Relaxed surfaces of Bi3Te2Se (P-3m1)

Miller indices refer to the conventional cell with roughly a = 4.4 Å, c = 24.4 Å. A slab's termination, or an adsorbate's site, needn't be the most stable one. Unless it was free, the lattice is the bulk crystal's, which may come from another functional.

A (0001) slab (6 Bi, 2 Se and 4 Te atoms), relaxed in r2SCAN+rVV10:
12
Lattice="4.3457 0 0 -2.1729 3.7635 0 0 0 35.8768" pbc="T T F"
Te 0 2.509 7.236
Bi 0 0 8.958
Se 2.173 1.255 10.802
Bi 0 2.509 12.608
Te 0 0 14.358
Bi 2.173 1.255 17.096
Bi 0 2.509 18.781
Te 0 0 21.519
Bi 2.173 1.255 23.269
Se 0 2.509 25.075
Bi 0 0 26.919
Te 2.173 1.255 28.64
